Relaxed structures from a DFT study of S at the Σ7 (321)[-111] symmetric tilt grain boundary in fcc Rh

They can include metastable forms and reference structures, such as a clean host or a free molecule. Learned potentials proposed many of the starting structures, and made any amorphous part.

A slab (144 Rh and 1 S atoms, net moment 10.4 μB), relaxed in r2SCAN with the first 24 atoms held:
145
Lattice="8.7772 -4.1051 0 2.1943 8.2103 0 0 0 36.84" pbc="T T F"
Rh 3.808 -0.15 16.514
Rh 1.614 3.955 16.514
Rh 8.196 3.955 16.514
Rh 6.025 -1.67 17.04
Rh 3.83 2.435 17.04
Rh 10.413 2.435 17.04
Rh 8.342 -2.913 17.57
Rh 6.148 1.192 17.57
Rh 3.953 5.297 17.57
Rh 1.571 -0.426 17.893
Rh 8.153 -0.427 17.893
Rh 5.959 3.678 17.893
Rh 4.862 -0.426 18.942
Rh 2.667 3.678 18.942
Rh 9.25 3.678 18.942
Rh 2.856 1.192 19.265
Rh 9.439 1.192 19.265
Rh 7.245 5.297 19.265
Rh 9.316 -1.67 19.795
Rh 7.122 2.435 19.795
Rh 4.927 6.54 19.795
Rh 0.517 -0.15 20.321
Rh 7.099 -0.15 20.321
Rh 4.905 3.955 20.321
Rh 1.696 0.467 6.492
Rh 8.279 0.467 6.492
Rh 6.084 4.572 6.492
Rh 3.845 -1.025 6.951
Rh 1.651 3.08 6.951
Rh 8.234 3.08 6.951
Rh 6.036 -2.502 7.415
Rh 3.842 1.603 7.415
Rh 1.648 5.708 7.415
Rh 6.041 0.14 7.869
Rh 3.847 4.245 7.868
Rh 10.43 4.245 7.869
Rh 8.213 -1.348 8.345
Rh 6.019 2.757 8.345
Rh 3.824 6.862 8.345
Rh 1.635 1.313 8.911
Rh 8.218 1.313 8.911
Rh 6.023 5.418 8.911
Rh 3.848 -0.137 9.418
Rh 1.654 3.969 9.418
Rh 8.237 3.969 9.418
Rh 6.046 -1.597 9.922
Rh 3.852 2.508 9.921
Rh 10.435 2.508 9.922
Rh 8.237 -3.061 10.416
Rh 6.042 1.044 10.416
Rh 3.848 5.149 10.416
Rh 1.641 -0.428 10.938
Rh 8.224 -0.428 10.938
Rh 6.03 3.678 10.938
Rh 1.641 2.211 11.424
Rh 8.224 2.211 11.424
Rh 6.03 6.316 11.424
Rh 3.841 0.739 11.919
Rh 1.647 4.844 11.919
Rh 8.23 4.844 11.919
Rh 6.028 -0.746 12.453
Rh 3.834 3.359 12.453
Rh 10.417 3.359 12.453
Rh 8.234 -2.212 12.944
Rh 6.039 1.893 12.944
Rh 3.845 5.998 12.944
Rh 1.651 0.436 13.453
Rh 8.234 0.436 13.453
Rh 6.04 4.541 13.453
Rh 3.846 -1.023 13.972
Rh 1.652 3.083 13.972
Rh 8.234 3.082 13.973
Rh 6.037 -2.489 14.482
Rh 3.843 1.617 14.482
Rh 1.649 5.722 14.482
Rh 6.024 0.141 15.004
Rh 3.829 4.246 15.004
Rh 10.412 4.246 15.004
Rh 8.221 -1.332 15.466
Rh 6.026 2.773 15.466
Rh 3.833 6.878 15.466
Rh 1.653 1.333 15.986
Rh 8.236 1.333 15.987
Rh 6.041 5.438 15.987
Rh 7.139 -2.773 20.847
Rh 4.944 1.334 20.849
Rh 2.751 5.439 20.847
Rh 4.929 -1.331 21.366
Rh 2.734 2.774 21.367
Rh 9.319 2.775 21.371
Rh 2.731 0.143 21.833
Rh 9.315 0.141 21.831
Rh 7.122 4.247 21.832
Rh 0.55 1.614 22.355
Rh 7.135 1.618 22.353
Rh 4.94 5.724 22.351
Rh 7.131 -1.024 22.861
Rh 4.944 3.083 22.861
Rh 2.747 7.188 22.865
Rh 4.942 0.436 23.381
Rh 2.749 4.546 23.38
Rh 9.333 4.543 23.387
Rh 4.942 -2.212 23.891
Rh 2.745 1.895 23.889
Rh 9.333 1.897 23.898
Rh 2.735 -0.746 24.38
Rh 9.318 -0.738 24.362
Rh 7.128 3.361 24.384
Rh 0.552 0.741 24.921
Rh 7.135 0.74 24.917
Rh 4.942 4.845 24.912
Rh 7.13 -1.889 25.412
Rh 4.937 2.209 25.406
Rh 2.741 6.312 25.419
Rh 4.935 -0.429 25.894
Rh 2.733 3.662 25.879
Rh 9.328 3.684 25.903
Rh 2.748 1.039 26.417
Rh 9.337 1.036 26.423
Rh 7.14 5.151 26.424
Rh 9.336 -1.606 26.923
Rh 7.146 2.512 26.917
Rh 4.949 6.609 26.913
Rh 0.564 -0.136 27.437
Rh 7.141 -0.138 27.422
Rh 4.925 3.966 27.401
Rh 7.121 -2.787 27.927
Rh 4.927 1.315 27.915
Rh 2.729 5.415 27.926
Rh 4.923 -1.351 28.495
Rh 2.722 2.754 28.481
Rh 9.315 2.765 28.467
Rh 2.78 0.137 28.943
Rh 9.331 0.141 28.958
Rh 7.131 4.246 28.972
Rh 7.135 1.619 29.418
Rh 4.932 5.699 29.409
Rh 0.573 1.648 29.518
Rh 7.118 -0.976 29.886
Rh 4.945 3.079 29.875
Rh 2.778 7.145 29.966
Rh 4.986 0.484 30.342
Rh 2.795 4.545 30.343
Rh 9.318 4.574 30.361
S 0.304 0.563 31.481

A slab (144 Rh and 1 S atoms, net moment 10.4 μB), relaxed in r2SCAN with the first 24 atoms held:
145
Lattice="8.7772 -4.1051 0 2.1943 8.2103 0 0 0 36.84" pbc="T T F"
Rh 3.808 -0.15 16.514
Rh 1.614 3.955 16.514
Rh 8.196 3.955 16.514
Rh 6.025 -1.67 17.04
Rh 3.83 2.435 17.04
Rh 10.413 2.435 17.04
Rh 8.342 -2.913 17.57
Rh 6.148 1.192 17.57
Rh 3.953 5.297 17.57
Rh 1.571 -0.426 17.893
Rh 8.153 -0.427 17.893
Rh 5.959 3.678 17.893
Rh 4.862 -0.426 18.942
Rh 2.667 3.678 18.942
Rh 9.25 3.678 18.942
Rh 2.856 1.192 19.265
Rh 9.439 1.192 19.265
Rh 7.245 5.297 19.265
Rh 9.316 -1.67 19.795
Rh 7.122 2.435 19.795
Rh 4.927 6.54 19.795
Rh 0.517 -0.15 20.321
Rh 7.099 -0.15 20.321
Rh 4.905 3.955 20.321
Rh 1.695 0.467 6.492
Rh 8.278 0.467 6.492
Rh 6.084 4.572 6.492
Rh 3.845 -1.025 6.951
Rh 1.651 3.08 6.951
Rh 8.234 3.08 6.951
Rh 6.036 -2.502 7.415
Rh 3.842 1.603 7.415
Rh 1.647 5.708 7.414
Rh 6.041 0.14 7.868
Rh 3.847 4.246 7.868
Rh 10.43 4.246 7.868
Rh 8.213 -1.348 8.345
Rh 6.018 2.757 8.345
Rh 3.824 6.862 8.345
Rh 1.634 1.313 8.91
Rh 8.217 1.313 8.91
Rh 6.023 5.418 8.91
Rh 3.848 -0.136 9.418
Rh 1.654 3.969 9.418
Rh 8.236 3.969 9.418
Rh 6.046 -1.597 9.921
Rh 3.852 2.508 9.921
Rh 10.435 2.508 9.921
Rh 8.237 -3.061 10.416
Rh 6.042 1.044 10.416
Rh 3.848 5.15 10.416
Rh 1.641 -0.427 10.938
Rh 8.224 -0.427 10.938
Rh 6.03 3.678 10.938
Rh 1.641 2.211 11.424
Rh 8.224 2.211 11.424
Rh 6.03 6.316 11.424
Rh 3.841 0.739 11.919
Rh 1.647 4.844 11.919
Rh 8.23 4.844 11.919
Rh 6.028 -0.746 12.453
Rh 3.834 3.36 12.453
Rh 10.416 3.36 12.453
Rh 8.234 -2.212 12.944
Rh 6.039 1.893 12.944
Rh 3.845 5.998 12.944
Rh 1.651 0.436 13.453
Rh 8.234 0.436 13.453
Rh 6.04 4.541 13.453
Rh 3.845 -1.023 13.972
Rh 1.651 3.083 13.972
Rh 8.234 3.082 13.972
Rh 6.037 -2.489 14.482
Rh 3.843 1.617 14.482
Rh 1.648 5.722 14.482
Rh 6.023 0.141 15.004
Rh 3.829 4.246 15.003
Rh 10.412 4.246 15.004
Rh 8.221 -1.332 15.466
Rh 6.026 2.773 15.466
Rh 3.832 6.878 15.466
Rh 1.653 1.333 15.987
Rh 8.235 1.332 15.987
Rh 6.041 5.438 15.987
Rh 7.139 -2.771 20.848
Rh 4.943 1.334 20.848
Rh 2.75 5.437 20.846
Rh 4.931 -1.331 21.37
Rh 2.736 2.776 21.373
Rh 9.317 2.774 21.367
Rh 2.732 0.142 21.83
Rh 9.316 0.139 21.833
Rh 7.122 4.248 21.831
Rh 0.551 1.617 22.354
Rh 7.131 1.617 22.353
Rh 4.941 5.72 22.351
Rh 7.138 -1.022 22.867
Rh 4.943 3.082 22.863
Rh 2.751 7.189 22.86
Rh 4.942 0.436 23.383
Rh 2.749 4.542 23.384
Rh 9.332 4.546 23.386
Rh 4.944 -2.21 23.895
Rh 2.747 1.889 23.892
Rh 9.329 1.903 23.873
Rh 2.735 -0.75 24.379
Rh 9.32 -0.743 24.38
Rh 7.128 3.362 24.381
Rh 0.551 0.732 24.921
Rh 7.133 0.744 24.917
Rh 4.946 4.842 24.919
Rh 7.128 -1.89 25.418
Rh 4.933 2.212 25.411
Rh 2.739 6.3 25.393
Rh 4.932 -0.426 25.899
Rh 2.738 3.675 25.898
Rh 9.325 3.68 25.897
Rh 2.749 1.035 26.42
Rh 9.334 1.047 26.405
Rh 7.146 5.155 26.428
Rh 9.339 -1.607 26.901
Rh 7.145 2.513 26.913
Rh 4.944 6.606 26.919
Rh 0.563 -0.136 27.424
Rh 7.138 -0.136 27.432
Rh 4.945 3.975 27.416
Rh 7.132 -2.783 27.942
Rh 4.923 1.309 27.923
Rh 2.729 5.418 27.932
Rh 4.95 -1.341 28.502
Rh 2.753 2.744 28.458
Rh 9.306 2.788 28.468
Rh 9.31 0.196 28.922
Rh 2.758 0.123 28.963
Rh 7.13 4.269 28.974
Rh 7.095 1.648 29.424
Rh 4.911 5.692 29.431
Rh 0.588 1.579 29.496
Rh 4.943 3.094 29.879
Rh 2.748 7.183 29.881
Rh 7.16 -1.002 29.96
Rh 4.982 0.471 30.343
Rh 2.719 4.515 30.382
Rh 9.348 4.539 30.358
S 9.491 -0.789 30.965

A slab (144 Rh and 1 S atoms, net moment 2.3 μB), relaxed in r2SCAN with the first 24 atoms held:
145
Lattice="8.7772 -4.1051 0 2.1943 8.2103 0 0 0 36.84" pbc="T T F"
Rh 3.808 -0.15 16.514
Rh 1.614 3.955 16.514
Rh 8.196 3.955 16.514
Rh 6.025 -1.67 17.04
Rh 3.83 2.435 17.04
Rh 10.413 2.435 17.04
Rh 8.342 -2.913 17.57
Rh 6.148 1.192 17.57
Rh 3.953 5.297 17.57
Rh 1.571 -0.426 17.893
Rh 8.153 -0.427 17.893
Rh 5.959 3.678 17.893
Rh 4.862 -0.426 18.942
Rh 2.667 3.678 18.942
Rh 9.25 3.678 18.942
Rh 2.856 1.192 19.265
Rh 9.439 1.192 19.265
Rh 7.245 5.297 19.265
Rh 9.316 -1.67 19.795
Rh 7.122 2.435 19.795
Rh 4.927 6.54 19.795
Rh 0.517 -0.15 20.321
Rh 7.099 -0.15 20.321
Rh 4.905 3.955 20.321
Rh 1.696 0.467 6.492
Rh 8.279 0.467 6.492
Rh 6.084 4.572 6.492
Rh 3.845 -1.025 6.951
Rh 1.651 3.08 6.951
Rh 8.234 3.08 6.951
Rh 6.036 -2.502 7.415
Rh 3.842 1.603 7.415
Rh 1.648 5.708 7.415
Rh 6.041 0.14 7.869
Rh 3.847 4.245 7.868
Rh 10.43 4.245 7.869
Rh 8.213 -1.348 8.345
Rh 6.019 2.757 8.345
Rh 3.824 6.862 8.345
Rh 1.635 1.313 8.911
Rh 8.218 1.313 8.911
Rh 6.023 5.418 8.911
Rh 3.848 -0.137 9.418
Rh 1.654 3.969 9.418
Rh 8.237 3.969 9.418
Rh 6.046 -1.597 9.922
Rh 3.852 2.508 9.921
Rh 10.435 2.508 9.922
Rh 8.237 -3.061 10.416
Rh 6.042 1.044 10.416
Rh 3.848 5.149 10.416
Rh 1.641 -0.428 10.938
Rh 8.224 -0.428 10.938
Rh 6.03 3.678 10.938
Rh 1.641 2.211 11.424
Rh 8.224 2.211 11.424
Rh 6.03 6.316 11.424
Rh 3.841 0.739 11.919
Rh 1.647 4.844 11.919
Rh 8.23 4.844 11.919
Rh 6.028 -0.746 12.453
Rh 3.834 3.359 12.453
Rh 10.417 3.359 12.453
Rh 8.234 -2.212 12.944
Rh 6.039 1.893 12.944
Rh 3.845 5.998 12.944
Rh 1.651 0.436 13.453
Rh 8.234 0.436 13.453
Rh 6.04 4.541 13.453
Rh 3.846 -1.023 13.972
Rh 1.652 3.083 13.972
Rh 8.234 3.082 13.973
Rh 6.037 -2.489 14.482
Rh 3.843 1.617 14.482
Rh 1.649 5.722 14.482
Rh 6.024 0.141 15.004
Rh 3.829 4.246 15.004
Rh 10.412 4.246 15.004
Rh 8.221 -1.332 15.466
Rh 6.026 2.773 15.466
Rh 3.833 6.878 15.466
Rh 1.653 1.333 15.986
Rh 8.236 1.333 15.987
Rh 6.041 5.438 15.987
Rh 7.139 -2.773 20.847
Rh 4.944 1.334 20.849
Rh 2.751 5.439 20.847
Rh 4.929 -1.331 21.366
Rh 2.734 2.774 21.367
Rh 9.319 2.775 21.371
Rh 2.731 0.143 21.833
Rh 9.315 0.141 21.831
Rh 7.122 4.247 21.832
Rh 0.55 1.614 22.355
Rh 7.135 1.618 22.353
Rh 4.94 5.724 22.351
Rh 7.131 -1.024 22.861
Rh 4.944 3.083 22.861
Rh 2.747 7.188 22.865
Rh 4.942 0.436 23.381
Rh 2.749 4.546 23.38
Rh 9.333 4.543 23.387
Rh 4.942 -2.212 23.891
Rh 2.745 1.895 23.889
Rh 9.333 1.897 23.898
Rh 2.735 -0.746 24.38
Rh 9.318 -0.738 24.362
Rh 7.128 3.361 24.384
Rh 0.552 0.741 24.921
Rh 7.135 0.74 24.917
Rh 4.942 4.845 24.912
Rh 7.13 -1.889 25.412
Rh 4.937 2.209 25.406
Rh 2.741 6.312 25.419
Rh 4.935 -0.429 25.894
Rh 2.733 3.662 25.879
Rh 9.328 3.684 25.903
Rh 2.748 1.039 26.417
Rh 9.337 1.036 26.423
Rh 7.14 5.151 26.424
Rh 9.336 -1.606 26.923
Rh 7.146 2.512 26.917
Rh 4.949 6.609 26.913
Rh 0.564 -0.136 27.437
Rh 7.141 -0.138 27.422
Rh 4.925 3.966 27.401
Rh 7.121 -2.787 27.927
Rh 4.927 1.315 27.915
Rh 2.729 5.415 27.926
Rh 4.923 -1.351 28.495
Rh 2.722 2.754 28.481
Rh 9.315 2.765 28.467
Rh 2.78 0.137 28.943
Rh 9.331 0.141 28.958
Rh 7.131 4.246 28.972
Rh 7.135 1.619 29.418
Rh 4.932 5.699 29.409
Rh 0.573 1.648 29.518
Rh 7.118 -0.976 29.886
Rh 4.945 3.079 29.875
Rh 2.778 7.145 29.966
Rh 4.986 0.484 30.342
Rh 2.795 4.545 30.343
Rh 9.318 4.574 30.361
S 0.304 0.563 31.481

A slab (144 Rh and 1 S atoms, net moment 2.3 μB), relaxed in r2SCAN with the first 24 atoms held:
145
Lattice="8.7772 -4.1051 0 2.1943 8.2103 0 0 0 36.84" pbc="T T F"
Rh 3.808 -0.15 16.514
Rh 1.614 3.955 16.514
Rh 8.196 3.955 16.514
Rh 6.025 -1.67 17.04
Rh 3.83 2.435 17.04
Rh 10.413 2.435 17.04
Rh 8.342 -2.913 17.57
Rh 6.148 1.192 17.57
Rh 3.953 5.297 17.57
Rh 1.571 -0.426 17.893
Rh 8.153 -0.427 17.893
Rh 5.959 3.678 17.893
Rh 4.862 -0.426 18.942
Rh 2.667 3.678 18.942
Rh 9.25 3.678 18.942
Rh 2.856 1.192 19.265
Rh 9.439 1.192 19.265
Rh 7.245 5.297 19.265
Rh 9.316 -1.67 19.795
Rh 7.122 2.435 19.795
Rh 4.927 6.54 19.795
Rh 0.517 -0.15 20.321
Rh 7.099 -0.15 20.321
Rh 4.905 3.955 20.321
Rh 1.695 0.467 6.492
Rh 8.278 0.467 6.492
Rh 6.084 4.572 6.492
Rh 3.845 -1.025 6.951
Rh 1.651 3.08 6.951
Rh 8.234 3.08 6.951
Rh 6.036 -2.502 7.415
Rh 3.842 1.603 7.415
Rh 1.647 5.708 7.414
Rh 6.041 0.14 7.868
Rh 3.847 4.246 7.868
Rh 10.43 4.246 7.868
Rh 8.213 -1.348 8.345
Rh 6.018 2.757 8.345
Rh 3.824 6.862 8.345
Rh 1.634 1.313 8.91
Rh 8.217 1.313 8.91
Rh 6.023 5.418 8.91
Rh 3.848 -0.136 9.418
Rh 1.654 3.969 9.418
Rh 8.236 3.969 9.418
Rh 6.046 -1.597 9.921
Rh 3.852 2.508 9.921
Rh 10.435 2.508 9.921
Rh 8.237 -3.061 10.416
Rh 6.042 1.044 10.416
Rh 3.848 5.15 10.416
Rh 1.641 -0.427 10.938
Rh 8.224 -0.427 10.938
Rh 6.03 3.678 10.938
Rh 1.641 2.211 11.424
Rh 8.224 2.211 11.424
Rh 6.03 6.316 11.424
Rh 3.841 0.739 11.919
Rh 1.647 4.844 11.919
Rh 8.23 4.844 11.919
Rh 6.028 -0.746 12.453
Rh 3.834 3.36 12.453
Rh 10.416 3.36 12.453
Rh 8.234 -2.212 12.944
Rh 6.039 1.893 12.944
Rh 3.845 5.998 12.944
Rh 1.651 0.436 13.453
Rh 8.234 0.436 13.453
Rh 6.04 4.541 13.453
Rh 3.845 -1.023 13.972
Rh 1.651 3.083 13.972
Rh 8.234 3.082 13.972
Rh 6.037 -2.489 14.482
Rh 3.843 1.617 14.482
Rh 1.648 5.722 14.482
Rh 6.023 0.141 15.004
Rh 3.829 4.246 15.003
Rh 10.412 4.246 15.004
Rh 8.221 -1.332 15.466
Rh 6.026 2.773 15.466
Rh 3.832 6.878 15.466
Rh 1.653 1.333 15.987
Rh 8.235 1.332 15.987
Rh 6.041 5.438 15.987
Rh 7.139 -2.771 20.848
Rh 4.943 1.334 20.848
Rh 2.75 5.437 20.846
Rh 4.931 -1.331 21.37
Rh 2.736 2.776 21.373
Rh 9.317 2.774 21.367
Rh 2.732 0.142 21.83
Rh 9.316 0.139 21.833
Rh 7.122 4.248 21.831
Rh 0.551 1.617 22.354
Rh 7.131 1.617 22.353
Rh 4.941 5.72 22.351
Rh 7.138 -1.022 22.867
Rh 4.943 3.082 22.863
Rh 2.751 7.189 22.86
Rh 4.942 0.436 23.383
Rh 2.749 4.542 23.384
Rh 9.332 4.546 23.386
Rh 4.944 -2.21 23.895
Rh 2.747 1.889 23.892
Rh 9.329 1.903 23.873
Rh 2.735 -0.75 24.379
Rh 9.32 -0.743 24.38
Rh 7.128 3.362 24.381
Rh 0.551 0.732 24.921
Rh 7.133 0.744 24.917
Rh 4.946 4.842 24.919
Rh 7.128 -1.89 25.418
Rh 4.933 2.212 25.411
Rh 2.739 6.3 25.393
Rh 4.932 -0.426 25.899
Rh 2.738 3.675 25.898
Rh 9.325 3.68 25.897
Rh 2.749 1.035 26.42
Rh 9.334 1.047 26.405
Rh 7.146 5.155 26.428
Rh 9.339 -1.607 26.901
Rh 7.145 2.513 26.913
Rh 4.944 6.606 26.919
Rh 0.563 -0.136 27.424
Rh 7.138 -0.136 27.432
Rh 4.945 3.975 27.416
Rh 7.132 -2.783 27.942
Rh 4.923 1.309 27.923
Rh 2.729 5.418 27.932
Rh 4.95 -1.341 28.502
Rh 2.753 2.744 28.458
Rh 9.306 2.788 28.468
Rh 9.31 0.196 28.922
Rh 2.758 0.123 28.963
Rh 7.13 4.269 28.974
Rh 7.095 1.648 29.424
Rh 4.911 5.692 29.431
Rh 0.588 1.579 29.496
Rh 4.943 3.094 29.879
Rh 2.748 7.183 29.881
Rh 7.16 -1.002 29.96
Rh 4.982 0.471 30.343
Rh 2.719 4.515 30.382
Rh 9.348 4.539 30.358
S 9.491 -0.789 30.965

A slab (143 Rh and 1 S atoms, net moment 1.7 μB), relaxed in r2SCAN with the first 24 atoms held:
144
Lattice="8.7772 -4.1051 0 2.1943 8.2103 0 0 0 36.84" pbc="T T F"
Rh 3.808 -0.15 16.514
Rh 1.614 3.955 16.514
Rh 8.196 3.955 16.514
Rh 6.025 -1.67 17.04
Rh 3.83 2.435 17.04
Rh 10.413 2.435 17.04
Rh 8.342 -2.913 17.57
Rh 6.148 1.192 17.57
Rh 3.953 5.297 17.57
Rh 1.571 -0.426 17.893
Rh 8.153 -0.427 17.893
Rh 5.959 3.678 17.893
Rh 4.862 -0.426 18.942
Rh 2.667 3.678 18.942
Rh 9.25 3.678 18.942
Rh 2.856 1.192 19.265
Rh 9.439 1.192 19.265
Rh 7.245 5.297 19.265
Rh 9.316 -1.67 19.795
Rh 7.122 2.435 19.795
Rh 4.927 6.54 19.795
Rh 0.517 -0.15 20.321
Rh 7.099 -0.15 20.321
Rh 4.905 3.955 20.321
Rh 1.694 0.467 6.492
Rh 8.277 0.467 6.492
Rh 6.082 4.572 6.492
Rh 3.844 -1.025 6.951
Rh 1.649 3.08 6.951
Rh 8.232 3.08 6.951
Rh 6.035 -2.502 7.414
Rh 3.84 1.603 7.414
Rh 1.646 5.708 7.415
Rh 6.04 0.141 7.868
Rh 3.845 4.246 7.868
Rh 10.428 4.246 7.868
Rh 8.211 -1.348 8.345
Rh 6.017 2.757 8.345
Rh 3.823 6.862 8.345
Rh 1.633 1.313 8.91
Rh 8.216 1.313 8.91
Rh 6.021 5.419 8.91
Rh 3.847 -0.136 9.418
Rh 1.652 3.969 9.418
Rh 8.235 3.969 9.418
Rh 6.045 -1.597 9.921
Rh 3.851 2.508 9.921
Rh 10.433 2.508 9.921
Rh 8.235 -3.061 10.416
Rh 6.041 1.045 10.416
Rh 3.847 5.15 10.416
Rh 1.64 -0.427 10.938
Rh 8.223 -0.427 10.938
Rh 6.029 3.678 10.938
Rh 1.64 2.211 11.424
Rh 8.223 2.211 11.424
Rh 6.029 6.316 11.424
Rh 3.84 0.739 11.919
Rh 1.646 4.844 11.919
Rh 8.229 4.844 11.919
Rh 6.027 -0.745 12.453
Rh 3.833 3.36 12.453
Rh 10.416 3.36 12.453
Rh 8.233 -2.212 12.944
Rh 6.038 1.893 12.944
Rh 3.844 5.998 12.944
Rh 1.65 0.436 13.453
Rh 8.233 0.436 13.453
Rh 6.039 4.541 13.453
Rh 3.845 -1.023 13.972
Rh 1.651 3.083 13.972
Rh 8.233 3.082 13.972
Rh 6.036 -2.489 14.482
Rh 3.842 1.617 14.482
Rh 1.648 5.722 14.482
Rh 6.023 0.141 15.004
Rh 3.829 4.246 15.003
Rh 10.411 4.246 15.004
Rh 8.22 -1.332 15.466
Rh 6.026 2.773 15.466
Rh 3.832 6.878 15.466
Rh 1.652 1.333 15.987
Rh 8.236 1.333 15.987
Rh 6.041 5.438 15.987
Rh 7.14 -2.771 20.847
Rh 4.945 1.333 20.847
Rh 2.752 5.436 20.848
Rh 4.931 -1.332 21.368
Rh 2.737 2.774 21.369
Rh 9.319 2.774 21.367
Rh 2.735 0.142 21.83
Rh 9.317 0.141 21.832
Rh 7.121 4.246 21.829
Rh 0.555 1.618 22.351
Rh 7.136 1.617 22.35
Rh 4.941 5.724 22.356
Rh 7.14 -1.022 22.861
Rh 4.943 3.083 22.863
Rh 2.748 7.189 22.86
Rh 4.943 0.436 23.38
Rh 2.748 4.54 23.383
Rh 9.332 4.541 23.379
Rh 4.944 -2.211 23.888
Rh 2.749 1.892 23.894
Rh 9.329 1.893 23.89
Rh 2.739 -0.745 24.382
Rh 9.324 -0.744 24.382
Rh 7.126 3.36 24.378
Rh 0.552 0.739 24.92
Rh 7.137 0.741 24.91
Rh 4.94 4.844 24.914
Rh 7.134 -1.896 25.404
Rh 4.935 2.209 25.413
Rh 2.742 6.321 25.394
Rh 4.947 -0.425 25.897
Rh 2.744 3.679 25.893
Rh 9.326 3.676 25.889
Rh 2.755 1.037 26.421
Rh 9.343 1.047 26.426
Rh 7.142 5.149 26.413
Rh 9.35 -1.597 26.911
Rh 7.148 2.509 26.912
Rh 4.954 6.608 26.913
Rh 0.558 -0.153 27.419
Rh 7.147 -0.138 27.407
Rh 4.955 3.963 27.404
Rh 7.12 -2.793 27.914
Rh 4.925 1.308 27.928
Rh 2.721 5.417 27.947
Rh 4.934 -1.341 28.471
Rh 2.726 2.763 28.51
Rh 9.297 2.769 28.485
Rh 2.748 0.131 28.969
Rh 9.296 0.123 28.958
Rh 7.142 4.253 28.967
Rh 0.53 1.594 29.414
Rh 7.138 1.594 29.416
Rh 4.965 5.714 29.433
Rh 7.122 -1.03 29.884
Rh 4.991 3.056 29.896
Rh 2.738 7.248 29.89
S 3.088 4.497 30.098
Rh 4.99 0.447 30.341
Rh 9.349 4.589 30.344
